Relaxed surfaces of BaZn2As2 (I4/mmm)

Miller indices refer to the conventional cell with roughly a = 4.1 Å, c = 13.6 Å. A slab's termination, or an adsorbate's site, needn't be the most stable one. Unless it was free, the lattice is the bulk crystal's, which may come from another functional.

A (001) slab (8 As, 4 Ba and 8 Zn atoms), relaxed in r2SCAN:
20
Lattice="5.8145 0 0 0 5.8145 0 0 0 29.4372" pbc="T T F"
Ba 0 0 8.559
As 2.907 0 9.801
As 0 2.907 9.801
Zn 1.503 1.503 11.315
Zn 4.312 1.503 11.315
Zn 1.503 4.312 11.315
Zn 4.312 4.312 11.315
As 0 0 12.766
As 2.907 2.907 12.902
Ba 2.907 0 14.719
Ba 0 2.907 14.719
As 0 0 16.535
As 2.907 2.907 16.671
Zn 1.404 1.404 18.123
Zn 4.41 1.404 18.123
Zn 1.404 4.41 18.123
Zn 4.41 4.41 18.123
As 2.907 0 19.637
As 0 2.907 19.637
Ba 2.907 2.907 20.879

A (001) slab (4 As, 2 Ba and 4 Zn atoms), relaxed in r2SCAN with the first 5 atoms held:
10
Lattice="4.1115 0 0 0 4.1115 0 0 0 27.5515" pbc="T T F"
Zn 2.056 0 11.309
Zn 0 2.056 11.309
As 0 0 12.833
Ba 2.056 2.056 14.719
As 0 0 16.604
Ba 0 0 8.364
As 2.056 2.056 9.725
Zn 2.056 0 18.208
Zn 0 2.056 18.208
As 2.056 2.056 19.662

A (103) slab (10 As, 5 Ba and 10 Zn atoms), relaxed in r2SCAN:
25
Lattice="4.1115 0 0 -2.0557 9.1939 0 0 0 29.5217" pbc="T T F"
Zn 2.056 2.509 8.174
As 0 9.186 8.34
As 0 3.689 8.715
Ba 2.056 6.597 8.847
Zn 0 1.088 9.363
Zn 0 8.991 10.902
As 0 6.459 11.476
Ba 2.056 3.652 11.68
As 0 0.901 11.964
Zn 2.056 7.619 12.501
Zn 0 6.209 14.02
As 0 3.697 14.486
Ba 2.056 0.92 14.761
As 2.056 7.337 15.035
Zn 2.056 4.825 15.502
Zn 0 3.415 17.02
As 0 0.939 17.557
Ba 0 7.382 17.842
As 2.056 4.575 18.045
Zn 2.056 2.043 18.62
Zn 0 0.752 20.158
Ba 0 4.437 20.675
As 2.056 7.345 20.806
As 2.056 1.848 21.182
Zn 0 8.525 21.348

A (105) slab (24 As, 12 Ba and 24 Zn atoms), relaxed in r2SCAN:
60
Lattice="8.223 0 0 -2.0557 12.3347 0 0 0 29.4369" pbc="T T F"
Ba -0.002 0.643 8.218
As 2.08 2.965 8.332
As 6.145 2.971 8.335
Zn 2.056 5.391 8.798
Zn 6.168 5.398 8.807
Zn 4.111 3.657 9.588
Zn 0.002 3.772 9.56
As 0.005 6.434 9.598
As 4.107 6.412 9.584
Ba 2.06 8.996 10.379
Ba 6.161 8.917 10.458
As -0.02 11.652 10.485
As 4.13 11.653 10.488
Zn 2.09 1.97 10.672
Zn 6.131 1.972 10.674
Zn 4.11 0.189 11.689
Zn 0 0.158 11.816
As 0 2.7 12.004
As 4.11 2.718 12.032
Ba 2.055 5.471 12.441
Ba 6.165 5.435 12.467
As 0.003 8.226 12.908
As 4.107 8.219 12.91
Zn -0.018 10.826 12.936
Zn 4.127 10.824 12.938
Zn 2.057 9.114 14.158
Zn 6.165 9.099 14.165
As 2.055 11.641 14.166
As 6.166 11.631 14.249
Ba 6.174 2.045 14.725
Ba 2.049 2.068 14.712
As 0.001 4.816 15.188
As 4.112 4.806 15.271
Zn 0.002 7.348 15.272
Zn 4.11 7.333 15.279
Zn 2.04 5.623 16.499
Zn 6.185 5.621 16.501
As 2.06 8.228 16.527
As 6.164 8.221 16.529
Ba 0.003 11.013 16.97
Ba 4.112 10.976 16.996
As 0 1.412 17.433
As 4.113 1.394 17.405
Zn 0 3.955 17.621
Zn 4.113 3.924 17.748
Zn 2.092 2.141 18.763
Zn 6.132 2.143 18.765
As 2.037 4.794 18.949
As 6.187 4.796 18.952
Ba 0.006 7.53 18.979
Ba 4.107 7.451 19.058
Zn 4.112 0.455 19.849
As 6.162 10.014 19.838
Zn -0.002 0.341 19.877
As 2.06 10.035 19.853
Zn 0 11.049 20.629
Zn 4.111 11.056 20.639
As 2.078 1.141 21.102
As 6.143 1.147 21.105
Ba 0.002 3.47 21.219

A (102) slab (12 As, 6 Ba and 12 Zn atoms), relaxed in r2SCAN:
30
Lattice="4.1115 0 0 0 15.9246 0 0 0 26.1758" pbc="T T F"
As 0 7.209 7.86
Zn 2.056 8.191 8.642
Ba 2.056 4.732 8.847
Zn 2.056 0.82 9.01
As 0 2.059 9.353
As 2.056 14.317 9.593
Zn 0 7.653 10.366
Zn 0 15.574 10.415
Ba 0 11.914 10.55
As 2.056 9.088 11.038
As 0 5.312 11.514
Zn 2.056 6.714 12.149
Zn 2.056 14.587 12.146
Ba 2.056 2.68 12.348
As 0 15.887 12.992
As 2.056 12.248 13.183
Ba 0 9.53 13.828
Zn 0 5.496 14.027
Zn 0 13.547 14.03
As 2.056 6.898 14.661
As 0 3.122 15.138
Ba 2.056 0.296 15.626
Zn 2.056 4.557 15.81
Zn 2.056 12.561 15.761
As 0 13.818 16.583
As 2.056 10.151 16.822
Zn 0 11.39 17.166
Ba 0 7.478 17.329
Zn 0 4.019 17.534
As 2.056 5.001 18.316
